Relaxed surfaces of Sc6Co5 (I4/mmm)

Miller indices refer to the conventional cell with roughly a = 3.1 Å, c = 36.1 Å. A slab's termination, or an adsorbate's site, needn't be the most stable one. Unless it was free, the lattice is the bulk crystal's, which may come from another functional.

A (110) slab (25 Co and 30 Sc atoms, net moment 11.7 μB), relaxed in r2SCAN:
55
Lattice="4.4588 0 0 -2.2294 18.2469 0 0 0 23.8176" pbc="T T F"
Sc 2.229 7.81 7.421
Sc 0 10.437 7.421
Sc 2.229 1.576 7.51
Sc 2.229 4.72 7.476
Sc 0 13.527 7.476
Sc 0 16.671 7.51
Co 0 0 7.614
Co 0 3.135 7.597
Co 0 6.322 7.593
Co 2.229 11.925 7.593
Co 2.229 15.112 7.597
Co 2.229 6.369 9.634
Sc 0 7.835 9.645
Sc 2.229 10.412 9.645
Co 0 11.878 9.634
Co 2.229 0 9.671
Sc 0 1.578 9.716
Co 2.229 3.163 9.666
Sc 0 4.726 9.701
Sc 2.229 13.521 9.701
Co 0 15.084 9.666
Sc 2.229 16.669 9.716
Co 0 0 11.909
Sc 2.229 1.574 11.909
Co 0 3.17 11.909
Sc 2.229 4.713 11.909
Co 0 6.375 11.909
Sc 2.229 7.789 11.909
Sc 0 10.458 11.909
Co 2.229 11.872 11.909
Sc 0 13.534 11.909
Co 2.229 15.077 11.909
Sc 0 16.673 11.909
Co 2.229 0 14.146
Sc 0 1.578 14.102
Sc 0 4.726 14.116
Sc 2.229 13.521 14.116
Sc 2.229 16.669 14.102
Co 2.229 3.163 14.152
Co 2.229 6.369 14.184
Sc 0 7.835 14.173
Sc 2.229 10.412 14.173
Co 0 11.878 14.184
Co 0 15.084 14.152
Co 0 0 16.204
Co 0 3.135 16.221
Co 0 6.322 16.225
Co 2.229 11.925 16.225
Co 2.229 15.112 16.221
Sc 2.229 1.576 16.308
Sc 2.229 4.72 16.341
Sc 0 13.527 16.341
Sc 0 16.671 16.308
Sc 2.229 7.81 16.397
Sc 0 10.437 16.397

A (112) slab (25 Co and 30 Sc atoms, net moment 11.2 μB), relaxed in r2SCAN:
55
Lattice="4.4588 0 0 0 18.3826 0 0 0 25.6395" pbc="T T F"
Sc 0 10.459 7.352
Co 2.229 11.879 7.772
Sc 0 13.474 7.828
Co 2.229 15.028 8.14
Sc 0 16.576 8.261
Co 2.229 18.117 8.562
Sc 0 1.313 8.662
Co 2.229 2.84 8.942
Sc 0 4.432 9.025
Co 2.229 6.003 9.345
Sc 0 7.507 9.322
Sc 2.229 10.07 9.585
Co 0 11.531 9.727
Sc 2.229 13.162 10.033
Co 0 14.724 10.194
Sc 2.229 16.285 10.446
Co 0 17.857 10.604
Sc 2.229 1.03 10.847
Co 0 2.608 11.001
Sc 2.229 4.148 11.231
Co 0 5.783 11.379
Sc 2.229 7.216 11.578
Sc 0 9.828 11.814
Co 2.229 11.242 11.997
Sc 0 12.89 12.218
Co 2.229 14.428 12.414
Sc 0 16.009 12.619
Co 2.229 17.571 12.82
Sc 0 0.751 13.021
Co 2.229 2.333 13.225
Sc 0 3.87 13.422
Co 2.229 5.518 13.643
Sc 0 6.932 13.825
Sc 2.229 9.544 14.061
Co 0 10.977 14.26
Sc 2.229 12.612 14.409
Co 0 14.152 14.639
Sc 2.229 15.731 14.792
Co 0 17.286 15.035
Sc 2.229 0.476 15.194
Co 0 2.036 15.445
Sc 2.229 3.599 15.607
Co 0 5.23 15.912
Sc 2.229 6.691 16.055
Sc 0 9.254 16.318
Co 2.229 10.758 16.295
Sc 0 12.328 16.614
Co 2.229 13.921 16.697
Sc 0 15.447 16.978
Co 2.229 17.026 17.077
Sc 0 0.184 17.379
Co 2.229 1.732 17.5
Sc 0 3.286 17.811
Co 2.229 4.881 17.867
Sc 0 6.302 18.288

A (109) slab (25 Co and 30 Sc atoms, net moment 11 μB), relaxed in r2SCAN with the first 19 atoms held:
55
Lattice="3.1529 0 0 -1.5764 23.1137 0 0 0 27.0605" pbc="T T F"
Co 0 5.001 11.339
Sc 0 10.196 11.384
Sc 1.576 2.733 11.572
Co 0 0.547 11.869
Sc 0 21.445 12.144
Co 1.576 19.243 12.428
Sc 0 17.041 12.712
Co 1.576 14.826 12.987
Sc 0 12.639 13.284
Sc 1.576 5.176 13.472
Co 1.576 10.371 13.517
Co 0 3.066 13.828
Sc 0 8.261 13.873
Sc 1.576 0.798 14.061
Co 1.576 21.725 14.358
Sc 0 19.51 14.632
Co 1.576 17.308 14.917
Sc 0 15.105 15.201
Co 1.576 12.89 15.476
Sc 0 20.298 7.443
Co 1.576 22.413 7.813
Sc 0 16.457 8.3
Co 1.576 18.538 8.303
Sc 1.576 8.926 8.47
Co 1.576 14.212 8.742
Sc 0 12.206 8.782
Sc 1.576 4.789 9.143
Co 0 7.07 9.137
Co 0 2.589 9.441
Co 1.576 21.173 9.636
Sc 1.576 0.356 9.661
Sc 0 18.925 10.296
Co 1.576 16.723 10.488
Sc 0 14.548 10.818
Co 1.576 12.302 11.013
Sc 1.576 7.177 11.108
Sc 0 10.672 15.76
Sc 1.576 3.213 16.043
Co 1.576 8.417 16.018
Sc 0 6.239 16.253
Co 0 1.115 16.362
Sc 0 21.989 16.526
Co 1.576 19.801 16.868
Sc 0 17.597 17.054
Co 1.576 15.346 17.467
Sc 0 13.145 17.642
Co 1.576 10.809 17.865
Co 1.576 6.336 18.227
Sc 0 8.642 18.206
Sc 1.576 1.168 18.612
Co 1.576 22.263 18.601
Sc 0 4.481 18.906
Sc 0 20.063 19.016
Co 1.576 17.829 19.132
Sc 0 15.897 19.566

A (114) slab (25 Co and 30 Sc atoms, net moment 11 μB), relaxed in r2SCAN:
55
Lattice="4.4588 0 0 2.2294 18.7838 0 0 0 27.2576" pbc="T T F"
Sc 4.459 10.279 7.388
Co 2.229 11.6 7.945
Sc 4.459 13.205 8.172
Co 2.229 14.717 8.672
Sc 4.459 16.23 8.978
Sc 2.229 9.672 9.543
Co 2.229 17.723 9.466
Sc 2.229 0.489 9.754
Co 4.459 11.081 9.852
Co 4.459 1.972 10.219
Sc 2.229 12.655 10.337
Sc 2.229 3.525 10.498
Co 4.459 14.166 10.679
Co 4.459 5.047 11.011
Sc 2.229 15.688 11.117
Sc 2.229 6.528 11.162
Co 4.459 17.219 11.465
Sc 4.459 9.089 11.691
Sc 2.229 18.734 11.893
Co 2.229 10.487 12.035
Co 2.229 1.493 12.238
Sc 4.459 12.092 12.466
Sc 4.459 3.001 12.657
Co 2.229 13.603 12.851
Co 2.229 4.61 13.008
Sc 4.459 15.143 13.241
Sc 4.459 6.011 13.391
Co 2.229 16.667 13.629
Sc 2.229 8.539 13.866
Sc 4.459 18.191 14.017
Co 4.459 9.941 14.249
Co 4.459 0.948 14.407
Sc 2.229 11.55 14.601
Sc 2.229 2.458 14.791
Co 4.459 13.057 15.019
Co 4.459 4.063 15.223
Sc 2.229 14.6 15.365
Sc 2.229 5.462 15.567
Co 4.459 16.115 15.793
Sc 4.459 8.023 16.096
Sc 2.229 17.646 16.14
Co 2.229 9.503 16.246
Co 2.229 0.384 16.578
Sc 4.459 11.025 16.76
Sc 4.459 1.895 16.92
Co 2.229 12.578 17.038
Co 2.229 3.47 17.406
Sc 4.459 14.061 17.504
Sc 4.459 4.878 17.714
Co 2.229 15.611 17.792
Sc 4.459 17.104 18.279
Co 2.229 18.617 18.586
Sc 2.229 1.346 19.086
Co 4.459 2.951 19.313
Sc 2.229 4.271 19.869

A (116) slab (25 Co and 30 Sc atoms, net moment 11.4 μB), relaxed in r2SCAN:
55
Lattice="4.4588 0 0 0 19.4341 0 0 0 28.6297" pbc="T T F"
Sc 0 9.946 7.392
Co 2.229 11.174 8.109
Sc 0 12.759 8.513
Co 2.229 14.212 9.169
Sc 2.229 9.078 9.477
Sc 0 15.679 9.648
Co 0 10.433 9.934
Co 2.229 17.121 10.303
Sc 2.229 11.976 10.591
Sc 0 18.641 10.77
Co 0 13.446 11.099
Co 2.229 0.622 11.398
Sc 0 8.347 11.557
Sc 2.229 14.91 11.709
Sc 0 2.147 11.852
Co 2.229 9.664 12.038
Co 0 16.397 12.224
Co 2.229 3.601 12.56
Sc 0 11.206 12.649
Sc 2.229 17.854 12.826
Sc 0 5.052 12.903
Co 2.229 12.644 13.195
Co 0 19.349 13.338
Sc 2.229 7.478 13.6
Sc 0 14.134 13.759
Sc 2.229 1.369 13.934
Co 0 8.844 14.141
Co 2.229 15.598 14.315
Co 0 2.917 14.488
Sc 2.229 10.392 14.696
Sc 0 17.062 14.871
Sc 2.229 4.284 15.029
Co 0 11.847 15.292
Co 2.229 18.551 15.435
Sc 0 6.709 15.726
Sc 2.229 13.341 15.804
Sc 0 0.556 15.981
Co 2.229 8.161 16.07
Co 0 14.799 16.406
Co 2.229 2.098 16.592
Sc 0 9.614 16.778
Sc 2.229 16.285 16.92
Sc 0 3.415 17.073
Co 2.229 11.139 17.232
Co 0 17.75 17.53
Sc 0 12.554 17.859
Sc 2.229 19.22 18.039
Co 2.229 14.075 18.327
Co 0 1.328 18.696
Sc 0 15.516 18.981
Sc 2.229 2.684 19.153
Co 2.229 16.983 19.461
Sc 0 18.436 20.116
Co 2.229 0.587 20.521
Sc 0 1.815 21.237

A (118) slab (30 Co and 36 Sc atoms, net moment 12.5 μB), relaxed in r2SCAN:
66
Lattice="4.4588 0 0 2.2294 20.3095 0 0 0 31.7496" pbc="T T F"
Sc 4.459 9.556 7.405
Co 2.229 10.71 8.248
Sc 4.459 12.231 8.823
Sc 2.229 8.485 9.374
Co 2.229 13.605 9.63
Co 4.459 9.763 9.986
Sc 4.459 15.021 10.253
Sc 2.229 11.229 10.804
Co 2.229 16.377 11.054
Sc 4.459 7.51 11.377
Co 4.459 12.644 11.462
Sc 4.459 17.831 11.67
Co 2.229 8.75 12.006
Sc 2.229 14.031 12.227
Co 2.229 19.175 12.45
Sc 4.459 10.25 12.762
Co 4.459 15.459 12.89
Sc 2.229 0.331 13.055
Sc 2.229 6.511 13.362
Co 2.229 11.617 13.476
Sc 2.229 16.842 13.645
Co 4.459 1.701 13.903
Co 4.459 7.787 13.97
Sc 4.459 13.044 14.182
Co 4.459 18.277 14.303
Sc 2.229 3.106 14.394
Sc 2.229 9.25 14.747
Co 2.229 14.439 14.901
Sc 2.229 19.656 15.05
Sc 4.459 5.447 15.322
Co 4.459 10.634 15.424
Sc 4.459 15.845 15.596
Co 2.229 0.835 15.758
Co 2.229 6.749 15.991
Sc 2.229 12.048 16.154
Co 2.229 17.259 16.325
Sc 4.459 2.136 16.428
Sc 4.459 8.237 16.699
Co 4.459 13.454 16.848
Sc 4.459 18.643 17.003
Sc 2.229 4.477 17.356
Co 2.229 9.617 17.446
Sc 2.229 14.849 17.568
Co 4.459 5.883 17.846
Co 2.229 20.106 17.78
Sc 4.459 11.051 18.104
Co 4.459 16.276 18.274
Sc 2.229 1.073 18.388
Sc 2.229 7.253 18.695
Co 2.229 12.434 18.86
Sc 2.229 17.643 18.987
Co 4.459 8.718 19.3
Sc 4.459 13.862 19.522
Co 4.459 19.143 19.744
Sc 2.229 10.062 20.08
Co 2.229 15.249 20.288
Sc 4.459 0.074 20.373
Co 4.459 11.516 20.696
Sc 4.459 16.664 20.945
Sc 2.229 12.872 21.496
Co 2.229 18.13 21.764
Co 4.459 14.288 22.119
Sc 4.459 19.408 22.375
Sc 2.229 15.662 22.926
Co 4.459 17.183 23.501
Sc 2.229 18.338 24.344

A (109) slab (25 Co and 30 Sc atoms, net moment 12.2 μB), relaxed in r2SCAN with the first 20 atoms held:
55
Lattice="3.1529 0 0 -1.5764 23.1137 0 0 0 27.0704" pbc="T T F"
Co 1.576 2.63 11.313
Co 1.576 18.439 11.623
Sc 0 0.52 11.669
Sc 0 16.171 11.857
Co 1.576 13.984 12.153
Sc 0 11.769 12.428
Co 1.576 9.567 12.712
Sc 0 7.364 12.997
Co 1.576 5.149 13.271
Sc 0 2.963 13.568
Co 1.576 0.695 13.802
Sc 0 18.614 13.756
Co 1.576 16.503 14.112
Sc 1.576 21.698 14.158
Sc 0 14.235 14.346
Co 1.576 12.049 14.642
Sc 0 9.834 14.917
Co 1.576 7.631 15.201
Sc 0 5.429 15.486
Co 1.576 3.214 15.76
Sc 0 15.437 7.507
Co 1.576 13.495 7.916
Sc 0 11.224 8.059
Co 1.576 9.026 8.437
Sc 0 6.802 8.625
Sc 0 22.456 8.767
Co 1.576 4.588 9.04
Sc 0 2.571 9.068
Sc 0 18.181 9.435
Co 1.576 20.573 9.372
Co 1.576 15.971 9.604
Sc 0 13.699 9.999
Co 1.576 11.489 10.191
Sc 0 9.287 10.529
Co 1.576 7.077 10.763
Sc 0 4.884 11.115
Sc 0 20.609 11.364
Sc 0 1.006 16.046
Sc 0 16.646 16.331
Co 0 21.87 16.309
Sc 1.576 19.693 16.552
Co 1.576 14.527 16.658
Sc 0 12.299 16.821
Co 1.576 10.075 17.179
Sc 0 7.896 17.299
Co 1.576 5.792 17.774
Sc 0 3.502 17.922
Co 1.576 1.186 18.141
Co 0 19.792 18.53
Sc 1.576 22.111 18.499
Co 1.576 12.532 18.92
Sc 0 14.581 18.896
Sc 0 10.267 19.233
Sc 1.576 17.925 19.19
Co 1.576 7.658 19.363

A (114) slab (25 Co and 30 Sc atoms, net moment 13 μB), relaxed in r2SCAN:
55
Lattice="4.4588 0 0 2.2294 18.7838 0 0 0 25.7884" pbc="T T F"
Sc 4.459 12.837 7.729
Co 2.229 5.893 8.135
Co 2.229 14.478 8.074
Sc 4.459 16.02 8.226
Sc 4.459 7.232 8.261
Co 2.229 17.582 8.663
Sc 2.229 9.795 8.776
Sc 2.229 0.398 8.898
Co 4.459 1.92 9.353
Co 4.459 11.033 9.434
Sc 2.229 3.609 9.611
Co 4.459 5.235 9.93
Sc 2.229 12.592 9.859
Co 4.459 14.056 10.046
Sc 2.229 6.677 10.416
Sc 2.229 15.625 10.423
Co 4.459 17.149 10.672
Sc 2.229 18.699 11.048
Sc 4.459 9.101 11.067
Co 2.229 1.477 11.334
Co 2.229 10.452 11.431
Sc 4.459 3 11.72
Sc 4.459 12.068 11.949
Co 2.229 4.603 12.127
Co 2.229 13.592 12.267
Sc 4.459 5.982 12.503
Sc 4.459 15.133 12.585
Co 2.229 16.667 12.894
Sc 4.459 18.201 13.203
Sc 2.229 8.568 13.285
Co 4.459 0.958 13.521
Co 4.459 9.948 13.661
Sc 2.229 2.482 13.84
Sc 2.229 11.551 14.069
Co 4.459 4.098 14.357
Co 4.459 13.073 14.455
Sc 2.229 5.449 14.721
Sc 2.229 14.635 14.741
Co 4.459 16.185 15.117
Sc 4.459 7.873 15.372
Sc 2.229 17.709 15.365
Co 2.229 0.495 15.742
Sc 4.459 1.958 15.929
Co 2.229 9.315 15.859
Sc 4.459 10.942 16.177
Co 2.229 3.517 16.355
Co 2.229 12.63 16.436
Sc 4.459 14.153 16.89
Sc 4.459 4.755 17.012
Co 2.229 15.752 17.125
Sc 2.229 7.318 17.527
Sc 4.459 17.314 17.563
Co 4.459 0.072 17.714
Co 4.459 8.657 17.653
Sc 2.229 1.714 18.059

A (107) slab (20 Co and 24 Sc atoms, net moment 7.9 μB), relaxed in r2SCAN with the first 18 atoms held:
44
Lattice="3.1529 0 0 -1.5764 21.3242 0 0 0 25.1478" pbc="T T F"
Co 1.576 11.008 10.644
Sc 0 20.215 10.685
Sc 1.576 5.844 11.206
Sc 0 8.954 11.244
Co 1.576 18.061 11.225
Co 0 3.79 11.806
Sc 0 15.907 11.765
Sc 1.576 1.564 12.302
Co 1.576 13.739 12.296
Sc 0 11.602 12.846
Co 1.576 20.751 12.852
Co 1.576 9.377 13.342
Sc 0 18.584 13.383
Sc 1.576 4.212 13.903
Sc 0 7.323 13.942
Co 1.576 16.43 13.923
Co 0 2.158 14.503
Sc 0 14.275 14.462
Sc 0 14.55 7.515
Co 0 2.72 7.616
Sc 1.576 0.587 8.046
Co 1.576 12.699 8.223
Sc 0 10.682 8.425
Sc 1.576 7.35 8.45
Co 1.576 19.757 8.622
Sc 0 17.528 9.105
Co 0 5.51 9.196
Co 1.576 15.37 9.538
Sc 1.576 3.251 9.606
Co 0 1.065 10.142
Sc 0 13.213 10.236
Sc 0 21.278 14.912
Co 1.576 12.101 15.006
Sc 0 9.915 15.542
Co 1.576 19.121 15.61
Co 1.576 7.657 15.952
Sc 0 16.962 16.042
Co 1.576 14.734 16.526
Sc 1.576 2.485 16.723
Sc 0 5.816 16.698
Co 0 0.467 16.925
Sc 0 12.58 17.102
Co 1.576 10.446 17.532
Sc 0 19.941 17.633

A (109) slab (25 Co and 30 Sc atoms, net moment 12.4 μB), relaxed in r2SCAN with the first 21 atoms held:
55
Lattice="3.1529 0 0 -1.5764 23.1137 0 0 0 27.0343" pbc="T T F"
Sc 0 15.105 11.313
Co 1.576 12.89 11.587
Sc 0 10.704 11.884
Sc 1.576 3.241 12.072
Co 1.576 8.436 12.117
Co 0 1.131 12.428
Sc 0 6.326 12.473
Sc 0 21.976 12.661
Co 1.576 19.79 12.958
Sc 0 17.575 13.233
Co 1.576 15.373 13.517
Sc 0 13.17 13.802
Co 1.576 10.955 14.076
Sc 0 8.769 14.373
Sc 1.576 1.306 14.561
Co 1.576 6.501 14.606
Co 1.576 22.309 14.917
Sc 0 4.39 14.962
Sc 0 20.041 15.15
Co 1.576 17.855 15.447
Sc 0 15.64 15.722
Co 0 4.796 7.629
Sc 0 10.12 7.579
Sc 1.576 2.698 7.743
Co 0 0.484 8.141
Sc 0 21.427 8.287
Co 1.576 19.255 8.677
Sc 0 17.045 8.842
Co 1.576 14.923 9.202
Sc 0 12.676 9.45
Co 1.576 10.415 9.53
Sc 1.576 5.198 9.569
Co 0 3.04 9.932
Sc 0 8.26 9.989
Sc 1.576 0.786 10.208
Co 1.576 21.705 10.45
Sc 0 19.502 10.769
Co 1.576 17.297 11.001
Co 1.576 13.449 16.034
Sc 0 11.243 16.265
Co 1.576 9.04 16.584
Sc 0 6.846 16.826
Sc 0 22.485 17.045
Co 1.576 4.591 17.103
Sc 0 2.433 17.465
Co 1.576 20.33 17.504
Sc 0 18.069 17.585
Co 1.576 15.822 17.832
Sc 0 13.7 18.192
Co 1.576 11.49 18.358
Sc 0 9.318 18.747
Co 1.576 7.147 18.893
Sc 0 4.934 19.292
Co 1.576 2.835 19.405
Sc 0 20.625 19.456

A (1 1 10) slab (30 Co and 36 Sc atoms, net moment 15.4 μB), relaxed in r2SCAN:
66
Lattice="4.4588 0 0 0 21.3824 0 0 0 26.0431" pbc="T T F"
Sc 0 13.993 7.565
Sc 2.229 10.31 7.836
Sc 0 7.003 7.895
Co 2.229 2.01 8.117
Co 0 19.463 8.268
Co 2.229 15.376 8.396
Sc 0 3.271 8.524
Co 0 11.676 8.709
Co 2.229 7.945 8.912
Sc 2.229 20.793 8.885
Sc 0 16.912 9.039
Sc 2.229 13.007 9.47
Co 0 0.847 9.607
Sc 2.229 5.485 9.755
Sc 0 9.264 9.772
Co 2.229 18.289 9.818
Co 0 14.378 10.113
Co 2.229 10.542 10.449
Sc 2.229 2.093 10.502
Co 0 6.685 10.562
Sc 0 19.59 10.727
Sc 2.229 15.759 10.947
Sc 0 11.906 11.335
Sc 2.229 8.034 11.579
Co 2.229 21.001 11.566
Co 0 17.086 11.745
Sc 0 4.309 11.771
Co 2.229 13.246 12.079
Sc 0 0.836 12.308
Co 0 9.395 12.396
Co 2.229 5.492 12.515
Sc 2.229 18.429 12.585
Sc 0 14.611 12.857
Sc 2.229 10.721 13.186
Sc 0 6.902 13.458
Co 0 19.839 13.528
Co 2.229 15.937 13.647
Sc 2.229 3.113 13.735
Co 0 12.085 13.964
Co 2.229 8.245 14.299
Sc 2.229 21.023 14.272
Co 0 4.331 14.477
Sc 0 17.297 14.465
Sc 2.229 13.425 14.708
Sc 0 9.573 15.097
Sc 2.229 5.742 15.316
Sc 0 1.856 15.541
Co 2.229 18.646 15.482
Co 0 14.789 15.594
Co 2.229 10.954 15.93
Co 0 7.043 16.225
Sc 2.229 16.068 16.272
Sc 0 19.846 16.289
Co 2.229 3.102 16.436
Sc 0 12.325 16.574
Sc 2.229 8.42 17.004
Co 0 17.386 17.131
Sc 0 4.539 17.158
Co 2.229 13.655 17.334
Sc 2.229 0.678 17.519
Co 0 9.955 17.647
Co 2.229 5.868 17.775
Co 0 1.939 17.926
Sc 2.229 18.328 18.148
Sc 0 15.021 18.207
Sc 2.229 11.338 18.479

A (105) slab (20 Co and 24 Sc atoms, net moment 9.4 μB), relaxed in r2SCAN with the first 15 atoms held:
44
Lattice="3.1529 0 0 -1.5764 19.8766 0 0 0 26.0576" pbc="T T F"
Sc 0 19.437 11.165
Co 0 4.566 11.61
Sc 0 12.447 11.58
Co 1.576 17.376 11.992
Sc 1.576 2.428 12.404
Co 1.576 10.31 12.374
Sc 0 15.315 12.819
Co 0 0.386 13.239
Sc 0 8.356 13.247
Sc 1.576 5.269 13.631
Co 1.576 13.239 13.639
Sc 0 18.187 14.059
Co 0 3.315 14.504
Sc 0 11.197 14.474
Co 1.576 16.126 14.886
Sc 0 10.74 7.521
Co 0 2.943 7.595
Sc 1.576 7.648 7.801
Co 1.576 16.328 7.961
Sc 1.576 0.836 8.315
Sc 0 13.8 8.682
Co 0 5.91 8.845
Co 1.576 18.497 9.052
Co 1.576 11.638 9.36
Sc 1.576 3.738 9.499
Sc 0 16.571 10.02
Co 0 1.621 10.294
Sc 0 9.606 10.323
Co 1.576 14.48 10.696
Sc 1.576 6.568 10.772
Sc 1.576 1.194 15.209
Co 1.576 9.077 15.291
Sc 0 14.054 15.662
Sc 0 7.007 16.083
Co 1.576 19.016 16.196
Co 1.576 11.972 16.588
Sc 1.576 3.939 16.728
Sc 0 16.933 16.916
Co 0 1.957 17.13
Sc 0 9.841 17.31
Co 1.576 14.751 17.662
Co 1.576 7.677 17.903
Sc 1.576 0.226 18.084
Sc 0 12.962 18.496

A (105) slab (20 Co and 24 Sc atoms, net moment 11.6 μB), relaxed in r2SCAN:
44
Lattice="3.1529 0 0 -1.5764 19.8766 0 0 0 26.0936" pbc="T T F"
Sc 1.576 3.977 7.496
Co 1.576 12.659 7.628
Sc 0 16.625 7.953
Sc 0 10.096 8.332
Co 0 2.293 8.483
Co 1.576 14.79 8.809
Co 1.576 7.866 9.069
Sc 0 19.841 9.121
Sc 0 12.85 9.686
Sc 0 5.846 9.838
Co 1.576 17.74 9.828
Co 1.576 10.721 10.28
Sc 1.576 2.83 10.412
Sc 0 15.715 10.853
Sc 0 8.646 11.133
Co 0 0.775 11.156
Co 1.576 13.651 11.682
Co 1.576 6.546 11.929
Sc 0 18.563 12.021
Sc 0 11.531 12.42
Sc 0 4.635 12.851
Co 1.576 16.547 12.891
Sc 1.576 1.488 13.243
Co 1.576 9.453 13.203
Sc 0 14.469 13.673
Sc 0 7.437 14.073
Co 1.576 19.454 14.164
Co 1.576 12.349 14.411
Co 1.576 5.349 14.937
Sc 0 17.355 14.961
Sc 0 10.285 15.24
Sc 0 3.294 15.682
Co 1.576 15.279 15.813
Sc 1.576 0.277 16.256
Co 1.576 8.26 16.266
Sc 0 13.15 16.408
Sc 0 6.159 16.973
Co 1.576 18.134 17.025
Co 1.576 11.21 17.284
Co 1.576 3.831 17.611
Sc 0 15.904 17.762
Sc 0 9.375 18.141
Co 1.576 13.342 18.466
Sc 0 2.147 18.598
